Relaxed point defects in TaV2C2 (R-3m)

Each is one defect in a periodic cell, named by the atoms that it adds and removes. Nearby atoms may have rearranged, and its site needn't be the most stable one. Unless it was free, the lattice is the bulk crystal's, which may come from another functional.

Cu in place of one Ta atom (C32CuTa15V32), relaxed in r2SCAN:
80
Lattice="6.0398 -3.4871 -7.0086 0 6.9742 -7.0086 6.0398 3.4871 7.0086" pbc="T T T"
V 6.043 1.793 -11.653
V 4.574 4.337 -11.653
V 7.513 4.338 -11.652
V 6.043 3.489 -9.402
C 6.043 -0.013 -8.376
C 4.531 2.616 -8.381
C 7.554 2.616 -8.38
C 3.01 5.24 -8.376
C 6.043 5.234 -8.38
C 9.075 5.24 -8.376
Ta 4.543 -0.887 -7.008
Ta 3.023 1.745 -7.008
Ta 6.043 1.74 -7.011
Ta 1.503 4.378 -7.008
Ta 4.528 4.363 -7.011
Ta 7.558 4.363 -7.011
Cu 0.005 6.973 -7.009
C 6.043 3.489 -5.653
C 6.044 -1.715 -5.624
C 4.535 0.872 -5.639
C 7.551 0.872 -5.639
C 3.023 3.491 -5.639
C 9.063 3.491 -5.639
C 1.536 6.092 -5.624
C 4.531 6.104 -5.639
C 7.555 6.104 -5.639
C 10.55 6.091 -5.624
V 3.034 -0.002 -4.613
V 6.044 0.035 -4.593
V 9.054 -0.002 -4.614
V 1.515 2.628 -4.613
V 4.536 2.619 -4.624
V 7.55 2.619 -4.623
V 10.571 2.628 -4.614
V 3.052 5.217 -4.593
V 6.043 5.229 -4.623
V 9.034 5.216 -4.592
V 4.525 7.841 -4.614
V 7.561 7.841 -4.614
V 4.524 -0.864 -2.393
V 7.561 -0.864 -2.393
V 6.043 1.748 -2.383
V 3.052 1.762 -2.414
V 9.033 1.763 -2.414
V 1.514 4.35 -2.393
V 4.535 4.359 -2.383
V 7.55 4.359 -2.383
V 10.571 4.351 -2.393
V 6.043 6.942 -2.414
V 3.032 6.98 -2.393
V 9.053 6.979 -2.393
C 1.536 0.887 -1.381
C 4.531 0.874 -1.367
C 7.554 0.874 -1.368
C 10.55 0.887 -1.381
C 3.022 3.487 -1.367
C 6.043 3.489 -1.353
C 9.063 3.487 -1.367
C 4.534 6.105 -1.368
C 7.551 6.106 -1.367
C 6.043 8.693 -1.381
Ta 3.004 0.002 0.001
Ta 6.043 0.002 0.001
Ta 9.083 0.002 0.001
Ta 1.504 2.6 0.001
Ta 4.528 2.615 0.005
Ta 7.557 2.614 0.005
Ta 3.023 5.233 0.001
Ta 6.043 5.238 0.005
Ta 4.543 7.865 0.001
C 3.011 1.738 1.369
C 6.043 1.743 1.374
C 9.076 1.738 1.369
C 4.531 4.362 1.374
C 7.555 4.362 1.374
C 6.043 6.991 1.369
V 6.044 3.489 2.396
V 4.573 2.64 4.647
V 7.512 2.641 4.648
V 6.043 5.185 4.648

Cu in place of one V atom (C32CuTa16V31), relaxed in r2SCAN:
80
Lattice="6.0398 -3.4871 -7.0086 0 6.9742 -7.0086 6.0398 3.4871 7.0086" pbc="T T T"
V 6.043 1.72 -11.641
V 4.511 4.373 -11.641
V 7.576 4.374 -11.642
Cu 6.043 3.489 -9.522
C 6.043 0.012 -8.382
C 4.502 2.599 -8.364
C 7.584 2.599 -8.364
C 3.032 5.227 -8.382
C 9.054 5.227 -8.382
C 6.043 5.268 -8.364
Ta 4.535 -0.868 -7.008
Ta 7.551 -0.868 -7.009
Ta 6.043 1.752 -7.023
Ta 1.516 4.362 -7.008
Ta 4.538 4.357 -7.023
Ta 7.547 4.357 -7.023
Ta 10.57 4.362 -7.008
Ta 3.024 6.973 -7.009
Ta 9.062 6.973 -7.008
C 6.043 3.489 -5.654
C 6.043 -1.737 -5.636
C 4.533 0.876 -5.641
C 7.553 0.876 -5.641
C 3.025 3.488 -5.642
C 9.06 3.488 -5.641
C 1.517 6.102 -5.636
C 4.535 6.103 -5.641
C 7.551 6.102 -5.641
C 10.569 6.102 -5.636
V 3.016 0.014 -4.611
V 6.043 0.012 -4.611
V 9.07 0.014 -4.612
V 1.52 2.604 -4.611
V 4.538 2.62 -4.617
V 7.548 2.62 -4.617
V 10.566 2.605 -4.611
V 3.032 5.227 -4.612
V 6.043 5.227 -4.617
V 9.054 5.227 -4.611
V 4.548 7.848 -4.612
V 7.539 7.848 -4.611
V 4.559 -0.875 -2.377
V 7.526 -0.876 -2.378
V 3.026 1.747 -2.393
V 9.059 1.747 -2.393
V 6.043 1.755 -2.395
V 1.522 4.386 -2.377
V 4.541 4.356 -2.395
V 7.545 4.356 -2.395
V 10.565 4.386 -2.377
V 3.004 6.956 -2.378
V 6.043 6.972 -2.393
V 9.081 6.956 -2.377
C 1.514 0.874 -1.367
C 4.533 0.876 -1.367
C 7.553 0.876 -1.367
C 10.571 0.874 -1.367
C 3.026 3.488 -1.367
C 6.043 3.489 -1.366
C 9.06 3.488 -1.367
C 4.535 6.103 -1.367
C 7.551 6.103 -1.367
C 6.043 8.718 -1.367
Ta 0.003 0.002 -0.003
Ta 6.043 0.026 0.027
Ta 4.531 2.616 0.007
Ta 7.555 2.616 0.007
Ta 3.044 5.22 0.027
Ta 6.043 5.234 0.007
Ta 9.041 5.22 0.028
C 3.02 1.743 1.375
C 6.043 1.748 1.376
C 9.067 1.743 1.376
C 4.535 4.36 1.376
C 7.55 4.359 1.377
C 6.043 6.981 1.376
V 6.043 3.489 2.388
V 4.528 2.614 4.619
V 7.558 2.614 4.619
V 6.043 5.238 4.619

Cu in place of one C atom (C31CuTa16V32), relaxed in r2SCAN:
80
Lattice="6.0398 -3.4871 -7.0086 0 6.9742 -7.0086 6.0398 3.4871 7.0086" pbc="T T T"
V 6.04 1.743 -11.634
V 4.53 4.359 -11.634
V 7.55 4.359 -11.634
V 6.04 3.487 -9.377
C 6.04 0.029 -8.373
C 4.525 2.613 -8.374
C 7.554 2.613 -8.374
C 3.045 5.216 -8.373
C 6.04 5.236 -8.374
C 9.034 5.216 -8.373
Ta 6.04 1.737 -7.027
Ta 4.524 4.362 -7.027
Ta 7.556 4.362 -7.027
C 4.509 0.844 -5.674
C 7.57 0.844 -5.674
C 2.986 3.483 -5.674
C 9.094 3.483 -5.674
C 4.516 6.134 -5.674
C 7.563 6.134 -5.674
C 6.04 -1.737 -5.647
C 1.515 6.099 -5.647
C 10.564 6.099 -5.647
V 2.96 -0.042 -4.633
V 6.04 0.033 -4.646
V 9.119 -0.042 -4.633
V 1.444 2.585 -4.633
V 10.636 2.585 -4.633
Cu 6.04 3.487 -4.576
V 3.049 5.214 -4.646
V 9.031 5.214 -4.646
V 4.524 7.918 -4.633
V 7.556 7.918 -4.633
V 4.123 2.38 -4.504
V 7.957 2.38 -4.504
V 6.04 5.701 -4.504
V 4.532 -0.877 -2.412
V 7.547 -0.877 -2.412
V 2.992 1.727 -2.408
V 6.04 1.745 -2.412
V 9.088 1.727 -2.408
V 1.507 4.364 -2.412
V 4.531 4.358 -2.412
V 7.549 4.358 -2.412
V 10.573 4.364 -2.412
V 3.014 6.975 -2.412
V 6.04 7.007 -2.408
V 9.065 6.975 -2.412
C 1.493 0.862 -1.375
C 4.526 0.868 -1.394
C 7.553 0.868 -1.394
C 10.587 0.862 -1.375
C 3.015 3.486 -1.394
C 6.04 3.487 -1.386
C 9.065 3.486 -1.394
C 4.528 6.107 -1.394
C 7.552 6.107 -1.394
C 6.04 8.737 -1.375
Ta 3.02 0.005 -0.005
Ta 6.04 0.002 -0.03
Ta 9.06 0.005 -0.005
Ta 1.514 2.613 -0.005
Ta 4.532 2.617 -0.04
Ta 7.548 2.617 -0.04
Ta 10.566 2.613 -0.005
Ta 3.021 5.23 -0.03
Ta 6.04 5.228 -0.04
Ta 9.058 5.23 -0.03
Ta 4.534 7.844 -0.005
Ta 7.546 7.844 -0.005
C 3.009 1.737 1.329
C 9.071 1.737 1.329
C 6.04 1.769 1.331
C 4.552 4.346 1.331
C 7.527 4.346 1.331
C 6.04 6.987 1.329
V 6.04 3.487 2.394
V 4.523 2.611 4.595
V 7.557 2.611 4.595
V 6.04 5.239 4.595
Ta 6.04 3.487 6.993

Ru in place of one Ta atom (C32RuTa15V32), relaxed in r2SCAN:
80
Lattice="6.0398 -3.4871 -7.0086 0 6.9742 -7.0086 6.0398 3.4871 7.0086" pbc="T T T"
V 6.04 1.778 -11.648
V 4.56 4.342 -11.648
V 7.52 4.342 -11.648
V 6.04 3.487 -9.399
C 6.04 -0.015 -8.37
C 4.529 2.615 -8.378
C 7.55 2.615 -8.378
C 3.007 5.238 -8.37
C 6.04 5.231 -8.378
C 9.073 5.238 -8.37
Ta 4.539 -0.888 -7.009
Ta 3.02 1.744 -7.009
Ta 6.04 1.737 -7.01
Ta 1.5 4.375 -7.009
Ta 4.524 4.362 -7.01
Ta 7.556 4.362 -7.01
C 6.04 -1.735 -5.625
C 4.529 0.865 -5.642
C 7.551 0.865 -5.642
C 3.014 3.489 -5.642
C 6.04 3.487 -5.641
C 9.066 3.489 -5.642
C 1.518 6.098 -5.625
C 4.525 6.107 -5.642
C 7.555 6.107 -5.642
C 10.562 6.098 -5.625
V 3.022 -0.006 -4.615
V 6.04 0.023 -4.596
V 9.057 -0.006 -4.615
V 1.506 2.621 -4.615
V 4.529 2.615 -4.613
V 7.551 2.615 -4.613
V 10.574 2.621 -4.615
V 3.04 5.219 -4.596
V 6.04 5.232 -4.613
V 9.04 5.219 -4.596
V 4.523 7.847 -4.615
V 7.556 7.847 -4.615
V 4.523 -0.873 -2.394
V 7.556 -0.873 -2.394
V 6.04 1.742 -2.395
V 3.04 1.755 -2.412
V 9.04 1.755 -2.412
V 1.506 4.354 -2.394
V 4.529 4.359 -2.395
V 7.551 4.359 -2.395
V 10.574 4.354 -2.394
V 3.022 6.98 -2.394
V 6.04 6.951 -2.412
V 9.057 6.98 -2.394
C 1.518 0.876 -1.383
C 4.525 0.867 -1.366
C 7.555 0.867 -1.366
C 10.562 0.876 -1.383
C 3.014 3.485 -1.366
C 6.04 3.487 -1.367
C 9.066 3.485 -1.366
C 4.529 6.109 -1.366
C 7.551 6.109 -1.366
C 6.04 8.709 -1.383
Ru 0 0 0
Ta 3.001 0 0
Ta 6.04 0 0
Ta 9.079 0 0
Ta 1.5 2.599 0
Ta 4.524 2.612 0.001
Ta 7.556 2.612 0.001
Ta 3.02 5.231 0
Ta 6.04 5.238 0.001
Ta 4.539 7.862 0
C 3.007 1.736 1.362
C 6.04 1.743 1.369
C 9.073 1.736 1.362
C 4.529 4.359 1.369
C 7.55 4.359 1.369
C 6.04 6.989 1.362
V 6.04 3.487 2.39
V 4.56 2.633 4.639
V 7.52 2.633 4.639
V 6.04 5.196 4.639

Ru in place of one V atom (C32RuTa16V31), relaxed in r2SCAN:
80
Lattice="6.0398 -3.4871 -7.0086 0 6.9742 -7.0086 6.0398 3.4871 7.0086" pbc="T T T"
V 6.043 1.748 -11.633
V 4.536 4.359 -11.633
V 7.55 4.359 -11.633
Ru 6.043 3.489 -9.401
C 6.043 0.01 -8.382
C 4.484 2.589 -8.369
C 7.602 2.589 -8.369
C 3.03 5.228 -8.382
C 9.055 5.228 -8.382
C 6.043 5.289 -8.369
Ta 4.535 -0.868 -7.007
Ta 7.551 -0.868 -7.007
Ta 6.043 1.749 -7.02
Ta 1.516 4.361 -7.007
Ta 4.536 4.359 -7.02
Ta 7.55 4.359 -7.02
Ta 10.57 4.361 -7.007
Ta 3.024 6.973 -7.007
Ta 9.062 6.973 -7.007
C 6.043 3.489 -5.657
C 6.043 -1.737 -5.639
C 4.537 0.878 -5.644
C 7.549 0.878 -5.644
C 3.029 3.49 -5.644
C 9.057 3.49 -5.644
C 1.517 6.102 -5.639
C 4.535 6.098 -5.644
C 7.551 6.098 -5.644
C 10.568 6.102 -5.639
V 3.022 0 -4.605
V 6.043 0.006 -4.604
V 9.064 0 -4.605
V 1.511 2.617 -4.605
V 4.537 2.619 -4.619
V 7.549 2.619 -4.618
V 10.575 2.617 -4.605
V 3.026 5.23 -4.604
V 6.043 5.228 -4.618
V 9.06 5.23 -4.604
V 4.532 7.849 -4.605
V 7.553 7.849 -4.605
V 4.542 -0.87 -2.398
V 7.543 -0.87 -2.398
V 3.028 1.748 -2.387
V 9.058 1.748 -2.387
V 6.043 1.75 -2.398
V 1.518 4.368 -2.398
V 4.537 4.358 -2.398
V 7.549 4.358 -2.398
V 10.568 4.368 -2.398
V 3.019 6.968 -2.398
V 6.043 6.971 -2.387
V 9.067 6.968 -2.398
C 1.515 0.874 -1.367
C 4.533 0.878 -1.367
C 7.553 0.878 -1.367
C 10.571 0.874 -1.367
C 3.027 3.486 -1.367
C 6.043 3.489 -1.366
C 9.059 3.486 -1.367
C 4.537 6.102 -1.367
C 7.549 6.102 -1.367
C 6.043 8.718 -1.367
Ta 0.003 0.002 -0.003
Ta 6.043 0.015 0.013
Ta 4.534 2.617 0.006
Ta 7.552 2.618 0.006
Ta 3.034 5.226 0.013
Ta 6.043 5.231 0.006
Ta 9.052 5.226 0.013
C 3.02 1.744 1.374
C 6.043 1.739 1.372
C 9.066 1.744 1.374
C 4.528 4.364 1.372
C 7.558 4.364 1.372
C 6.043 6.979 1.374
V 6.043 3.489 2.396
V 4.533 2.617 4.616
V 7.552 2.617 4.616
V 6.043 5.232 4.616

Ru in place of one C atom (C31RuTa16V32), relaxed in r2SCAN:
80
Lattice="6.0398 -3.4871 -7.0086 0 6.9742 -7.0086 6.0398 3.4871 7.0086" pbc="T T T"
V 6.043 1.748 -11.633
V 4.535 4.359 -11.633
V 7.551 4.359 -11.633
V 6.043 3.489 -9.374
C 6.043 0.024 -8.372
C 4.531 2.616 -8.369
C 7.555 2.616 -8.369
C 3.042 5.221 -8.372
C 6.043 5.235 -8.369
C 9.044 5.221 -8.372
Ta 6.043 1.732 -7.025
Ta 4.521 4.367 -7.025
Ta 7.564 4.367 -7.024
C 4.512 0.831 -5.675
C 7.573 0.831 -5.675
C 2.975 3.493 -5.675
C 9.11 3.493 -5.675
C 4.506 6.143 -5.675
C 7.58 6.143 -5.675
C 6.043 -1.736 -5.645
C 1.519 6.101 -5.645
C 10.567 6.101 -5.645
V 2.966 -0.044 -4.626
V 6.043 0.013 -4.637
V 9.12 -0.044 -4.626
V 1.444 2.591 -4.626
V 10.641 2.591 -4.626
Ru 6.042 3.488 -4.617
V 3.033 5.227 -4.637
V 9.053 5.227 -4.637
V 4.522 7.92 -4.626
V 7.564 7.92 -4.626
V 4.127 2.383 -4.527
V 7.959 2.383 -4.527
V 6.043 5.701 -4.527
V 4.536 -0.873 -2.414
V 7.55 -0.873 -2.414
V 2.978 1.719 -2.389
V 9.108 1.719 -2.389
V 6.043 1.752 -2.406
V 1.512 4.364 -2.414
V 4.539 4.357 -2.406
V 7.547 4.357 -2.407
V 10.574 4.364 -2.414
V 3.019 6.975 -2.414
V 6.043 7.028 -2.389
V 9.067 6.975 -2.414
C 1.491 0.861 -1.377
C 4.526 0.871 -1.391
C 7.56 0.871 -1.391
C 10.595 0.861 -1.377
C 3.017 3.484 -1.391
C 6.043 3.489 -1.371
C 9.068 3.484 -1.391
C 4.535 6.112 -1.391
C 7.551 6.112 -1.391
C 6.043 8.745 -1.377
Ta 3.018 0.005 -0.005
Ta 6.043 0.012 -0.037
Ta 9.068 0.005 -0.005
Ta 1.514 2.611 -0.005
Ta 4.534 2.618 -0.033
Ta 7.552 2.618 -0.033
Ta 10.572 2.611 -0.005
Ta 3.032 5.227 -0.037
Ta 6.043 5.231 -0.033
Ta 9.054 5.227 -0.037
Ta 4.538 7.85 -0.005
Ta 7.548 7.85 -0.005
C 3.011 1.738 1.335
C 9.075 1.738 1.334
C 6.043 1.766 1.338
C 4.551 4.35 1.338
C 7.535 4.35 1.338
C 6.043 6.99 1.334
V 6.043 3.489 2.391
V 4.525 2.613 4.594
V 7.56 2.613 4.594
V 6.043 5.241 4.594
Ta 6.043 3.489 6.994

Au in place of one Ta atom (AuC32Ta15V32), relaxed in r2SCAN:
80
Lattice="6.0398 -3.4871 -7.0086 0 6.9742 -7.0086 6.0398 3.4871 7.0086" pbc="T T T"
V 6.04 1.783 -11.641
V 4.564 4.339 -11.641
V 7.516 4.339 -11.641
V 6.04 3.487 -9.4
C 6.04 -0.014 -8.374
C 4.527 2.614 -8.382
C 7.552 2.614 -8.382
C 3.008 5.238 -8.374
C 6.04 5.234 -8.382
C 9.072 5.238 -8.374
Ta 4.53 -0.873 -7.009
Ta 3.02 1.744 -7.009
Ta 6.04 1.741 -7.015
Ta 1.51 4.36 -7.009
Ta 4.527 4.36 -7.015
Ta 7.552 4.36 -7.015
C 6.04 3.487 -5.657
C 6.04 -1.65 -5.559
C 4.529 0.875 -5.642
C 7.551 0.875 -5.642
C 3.022 3.485 -5.642
C 9.057 3.485 -5.642
C 1.591 6.056 -5.559
C 4.533 6.101 -5.642
C 7.547 6.101 -5.642
C 10.489 6.056 -5.559
V 3.028 -0.005 -4.615
V 9.052 -0.005 -4.615
V 6.04 0.064 -4.578
V 1.51 2.624 -4.615
V 4.534 2.617 -4.63
V 7.546 2.617 -4.63
V 10.57 2.624 -4.615
V 3.075 5.199 -4.578
V 6.04 5.226 -4.63
V 9.004 5.199 -4.578
V 4.522 7.842 -4.615
V 7.558 7.842 -4.615
V 4.522 -0.867 -2.393
V 7.558 -0.867 -2.393
V 6.04 1.748 -2.378
V 3.075 1.776 -2.431
V 9.004 1.776 -2.431
V 1.51 4.35 -2.393
V 10.57 4.35 -2.393
V 4.534 4.357 -2.378
V 7.546 4.357 -2.378
V 6.04 6.91 -2.431
V 3.028 6.979 -2.393
V 9.052 6.979 -2.393
C 1.591 0.918 -1.45
C 4.533 0.873 -1.366
C 7.547 0.873 -1.366
C 10.489 0.918 -1.45
C 3.022 3.489 -1.366
C 6.04 3.487 -1.351
C 9.057 3.489 -1.366
C 4.529 6.099 -1.366
C 7.551 6.099 -1.366
C 6.04 8.625 -1.45
Au 0 0 0
Ta 3.019 0 0
Ta 6.04 0 0
Ta 9.061 0 0
Ta 1.51 2.615 0
Ta 4.527 2.614 0.007
Ta 7.552 2.614 0.007
Ta 3.02 5.231 0
Ta 6.04 5.234 0.007
Ta 4.53 7.847 0
C 3.008 1.736 1.366
C 6.04 1.74 1.374
C 9.072 1.736 1.366
C 4.527 4.36 1.374
C 7.552 4.36 1.374
C 6.04 6.988 1.366
V 6.04 3.487 2.391
V 4.564 2.635 4.633
V 7.516 2.635 4.633
V 6.04 5.191 4.633

Au in place of one V atom (AuC32Ta16V31), relaxed in r2SCAN:
80
Lattice="6.0398 -3.4871 -7.0086 0 6.9742 -7.0086 6.0398 3.4871 7.0086" pbc="T T T"
V 6.04 1.695 -11.689
V 4.488 4.383 -11.689
V 7.592 4.383 -11.689
Au 6.04 3.487 -9.726
C 6.04 0.015 -8.381
C 3.033 5.223 -8.381
C 9.047 5.223 -8.381
C 4.466 2.578 -8.323
C 7.614 2.578 -8.323
C 6.04 5.305 -8.323
Ta 4.53 -0.866 -7.015
Ta 6.04 1.744 -7.003
Ta 1.515 4.357 -7.015
Ta 4.53 4.359 -7.003
Ta 7.549 4.359 -7.003
C 6.04 -1.732 -5.651
C 1.52 6.097 -5.651
C 10.56 6.097 -5.651
C 4.527 0.873 -5.637
C 7.553 0.873 -5.637
C 3.019 3.484 -5.637
C 6.04 3.487 -5.647
C 9.06 3.484 -5.637
C 4.532 6.104 -5.637
C 7.547 6.104 -5.637
V 3.012 0.012 -4.604
V 6.04 0.012 -4.612
V 9.067 0.012 -4.604
V 1.517 2.602 -4.604
V 4.533 2.617 -4.61
V 7.546 2.617 -4.61
V 10.563 2.602 -4.604
V 3.03 5.225 -4.612
V 6.04 5.227 -4.61
V 9.049 5.225 -4.612
V 4.544 7.846 -4.604
V 7.535 7.846 -4.604
V 4.555 -0.865 -2.367
V 7.525 -0.865 -2.367
V 3.022 1.745 -2.398
V 9.058 1.745 -2.398
V 6.04 1.754 -2.398
V 1.528 4.377 -2.367
V 4.539 4.353 -2.398
V 7.54 4.353 -2.398
V 10.551 4.377 -2.367
V 3.013 6.949 -2.367
V 9.067 6.949 -2.367
V 6.04 6.972 -2.398
C 1.512 0.873 -1.371
C 4.533 0.879 -1.366
C 7.547 0.879 -1.366
C 10.567 0.873 -1.371
C 3.028 3.486 -1.366
C 6.04 3.487 -1.371
C 9.052 3.486 -1.366
C 4.535 6.096 -1.366
C 7.545 6.096 -1.366
C 6.04 8.715 -1.371
Ta 3.024 -0.003 -0.006
Ta 6.04 0.039 0.044
Ta 9.055 -0.003 -0.006
Ta 1.509 2.621 -0.006
Ta 4.531 2.616 0.005
Ta 7.549 2.616 0.005
Ta 3.054 5.211 0.044
Ta 6.04 5.229 0.005
Ta 9.026 5.211 0.044
Ta 4.525 7.844 -0.006
C 3.03 1.749 1.364
C 9.05 1.749 1.364
C 6.04 1.751 1.385
C 4.537 4.355 1.385
C 7.543 4.355 1.385
C 6.04 6.963 1.364
V 6.04 3.487 2.395
V 4.523 2.611 4.619
V 7.557 2.611 4.619
V 6.04 5.239 4.619
Ta 6.04 3.487 6.998

Au in place of one C atom (AuC31Ta16V32), relaxed in r2SCAN:
80
Lattice="6.0398 -3.4871 -7.0086 0 6.9742 -7.0086 6.0398 3.4871 7.0086" pbc="T T T"
V 6.043 1.748 -11.633
V 4.535 4.359 -11.633
V 7.551 4.359 -11.633
V 6.043 3.489 -9.384
C 6.043 0.024 -8.38
C 4.527 2.614 -8.374
C 7.559 2.614 -8.374
C 3.043 5.221 -8.38
C 6.043 5.239 -8.374
C 9.043 5.221 -8.38
Ta 6.043 1.727 -7.049
Ta 4.517 4.37 -7.049
Ta 7.569 4.37 -7.049
C 4.511 0.835 -5.685
C 7.575 0.835 -5.685
C 2.979 3.489 -5.684
C 9.107 3.489 -5.684
C 4.511 6.142 -5.684
C 7.575 6.142 -5.685
C 6.043 -1.736 -5.645
C 1.518 6.101 -5.645
C 10.568 6.101 -5.645
V 2.953 -0.048 -4.629
V 6.043 0.031 -4.65
V 9.132 -0.048 -4.629
V 1.435 2.581 -4.629
V 10.65 2.582 -4.629
Au 6.043 3.489 -4.612
V 3.049 5.218 -4.65
V 9.037 5.218 -4.65
V 4.525 7.933 -4.629
V 7.561 7.933 -4.629
V 4.013 2.317 -4.481
V 8.074 2.316 -4.481
V 6.043 5.834 -4.481
V 4.535 -0.876 -2.416
V 7.551 -0.876 -2.416
V 2.985 1.723 -2.382
V 6.043 1.733 -2.386
V 9.101 1.723 -2.381
V 1.509 4.365 -2.416
V 4.523 4.366 -2.386
V 7.563 4.367 -2.386
V 10.577 4.365 -2.416
V 3.017 6.977 -2.416
V 6.043 7.02 -2.381
V 9.069 6.977 -2.416
C 1.487 0.859 -1.371
C 4.529 0.867 -1.388
C 7.557 0.868 -1.388
C 10.598 0.859 -1.371
C 3.016 3.489 -1.388
C 6.043 3.489 -1.374
C 9.07 3.489 -1.388
C 4.53 6.11 -1.388
C 7.556 6.11 -1.387
C 6.043 8.749 -1.371
Ta 3.02 0.007 -0.003
Ta 6.043 0.003 -0.032
Ta 9.066 0.007 -0.003
Ta 1.516 2.612 -0.003
Ta 4.535 2.618 -0.032
Ta 7.551 2.618 -0.032
Ta 10.57 2.612 -0.003
Ta 3.024 5.232 -0.031
Ta 6.043 5.23 -0.032
Ta 9.062 5.232 -0.031
Ta 4.539 7.848 -0.003
Ta 7.547 7.848 -0.003
C 3.004 1.734 1.324
C 9.082 1.734 1.324
C 6.043 1.773 1.334
C 4.557 4.347 1.334
C 7.529 4.347 1.334
C 6.043 6.998 1.324
V 6.043 3.489 2.393
V 4.527 2.614 4.591
V 7.559 2.614 4.591
V 6.043 5.239 4.591
Ta 6.043 3.489 6.989

Ir in place of one Ta atom (C32IrTa15V32), relaxed in r2SCAN:
80
Lattice="6.0398 -3.4871 -7.0086 0 6.9742 -7.0086 6.0398 3.4871 7.0086" pbc="T T T"
V 6.04 1.779 -11.65
V 4.56 4.341 -11.65
V 7.519 4.341 -11.65
V 6.04 3.487 -9.399
C 6.04 -0.014 -8.37
C 4.529 2.615 -8.38
C 7.55 2.615 -8.38
C 3.008 5.237 -8.37
C 6.04 5.231 -8.38
C 9.071 5.237 -8.37
Ta 4.534 -0.879 -7.009
Ta 3.02 1.744 -7.009
Ta 6.04 1.738 -7.01
Ta 1.506 4.366 -7.009
Ta 4.525 4.362 -7.01
Ta 7.555 4.362 -7.01
C 6.04 -1.725 -5.62
C 4.528 0.867 -5.641
C 7.551 0.867 -5.641
C 3.015 3.488 -5.641
C 6.04 3.487 -5.644
C 9.065 3.488 -5.641
C 1.526 6.093 -5.62
C 4.526 6.106 -5.641
C 7.553 6.106 -5.641
C 10.553 6.093 -5.62
V 3.022 -0.007 -4.614
V 6.04 0.036 -4.588
V 9.057 -0.007 -4.614
V 1.505 2.621 -4.614
V 4.528 2.614 -4.614
V 7.551 2.614 -4.614
V 10.574 2.621 -4.614
V 3.051 5.212 -4.588
V 6.04 5.233 -4.614
V 9.028 5.212 -4.588
V 4.523 7.847 -4.614
V 7.557 7.847 -4.614
V 4.523 -0.873 -2.395
V 7.557 -0.873 -2.395
V 6.04 1.742 -2.394
V 3.051 1.762 -2.42
V 9.028 1.762 -2.42
V 1.505 4.354 -2.395
V 4.528 4.36 -2.394
V 7.551 4.36 -2.394
V 10.574 4.354 -2.395
V 6.04 6.938 -2.42
V 3.022 6.981 -2.395
V 9.057 6.981 -2.395
C 1.526 0.881 -1.389
C 4.526 0.868 -1.368
C 7.553 0.868 -1.368
C 10.553 0.881 -1.389
C 3.015 3.486 -1.368
C 6.04 3.487 -1.364
C 9.065 3.486 -1.368
C 4.528 6.107 -1.368
C 7.551 6.107 -1.368
C 6.04 8.699 -1.389
Ir 0 0 0
Ta 3.011 0 0
Ta 6.04 0 0
Ta 9.068 0 0
Ta 1.506 2.608 0
Ta 4.525 2.612 0.001
Ta 7.555 2.612 0.001
Ta 3.02 5.231 0
Ta 6.04 5.236 0.001
Ta 4.534 7.853 0
C 3.008 1.737 1.361
C 6.04 1.743 1.371
C 9.071 1.737 1.361
C 4.529 4.359 1.371
C 7.55 4.359 1.371
C 6.04 6.988 1.361
V 6.04 3.487 2.39
V 4.56 2.633 4.641
V 7.519 2.633 4.641
V 6.04 5.195 4.641

Ir in place of one V atom (C32IrTa16V31), relaxed in r2SCAN:
80
Lattice="6.0398 -3.4871 -7.0086 0 6.9742 -7.0086 6.0398 3.4871 7.0086" pbc="T T T"
V 6.043 1.754 -11.642
V 4.54 4.356 -11.642
V 7.546 4.357 -11.642
Ir 6.044 3.489 -9.475
C 6.043 0.013 -8.381
C 4.483 2.588 -8.36
C 7.604 2.588 -8.359
C 3.033 5.227 -8.381
C 9.053 5.227 -8.381
C 6.043 5.291 -8.359
Ta 4.535 -0.867 -7.01
Ta 6.043 1.746 -7.009
Ta 1.517 4.36 -7.01
Ta 4.534 4.36 -7.009
Ta 7.552 4.36 -7.009
C 6.043 3.489 -5.656
C 6.043 -1.734 -5.644
C 4.536 0.878 -5.643
C 7.55 0.878 -5.643
C 3.028 3.489 -5.643
C 9.058 3.489 -5.643
C 1.52 6.1 -5.644
C 4.536 6.1 -5.643
C 7.55 6.1 -5.643
C 10.566 6.1 -5.644
V 3.021 0.002 -4.604
V 6.043 0.008 -4.604
V 9.065 0.002 -4.604
V 1.512 2.615 -4.604
V 4.537 2.619 -4.615
V 7.549 2.62 -4.615
V 10.574 2.616 -4.604
V 3.028 5.229 -4.604
V 6.043 5.228 -4.615
V 9.058 5.229 -4.604
V 4.534 7.849 -4.604
V 7.552 7.849 -4.604
V 4.548 -0.875 -2.393
V 7.537 -0.875 -2.393
V 3.027 1.748 -2.388
V 6.043 1.749 -2.398
V 9.058 1.748 -2.388
V 1.517 4.376 -2.393
V 4.537 4.358 -2.398
V 7.549 4.359 -2.398
V 10.569 4.376 -2.393
V 3.011 6.965 -2.393
V 6.043 6.971 -2.388
V 9.074 6.965 -2.393
C 1.515 0.875 -1.369
C 4.534 0.877 -1.366
C 7.552 0.877 -1.367
C 10.57 0.875 -1.368
C 3.027 3.487 -1.366
C 6.043 3.489 -1.366
C 9.059 3.487 -1.366
C 4.536 6.102 -1.366
C 7.55 6.102 -1.366
C 6.043 8.717 -1.368
Ta 0.003 0.002 -0.008
Ta 3.025 -0.001 -0.001
Ta 6.043 0.021 0.024
Ta 9.061 -0.001 -0.001
Ta 1.511 2.62 -0.001
Ta 4.533 2.617 0.005
Ta 7.552 2.617 0.005
Ta 3.04 5.223 0.024
Ta 6.043 5.232 0.005
Ta 9.046 5.223 0.023
Ta 4.529 7.847 -0.001
C 3.02 1.743 1.375
C 6.043 1.741 1.374
C 9.067 1.743 1.375
C 4.529 4.363 1.374
C 7.557 4.363 1.374
C 6.043 6.98 1.375
V 6.043 3.489 2.394
V 4.531 2.616 4.616
V 7.555 2.616 4.615
V 6.043 5.234 4.615
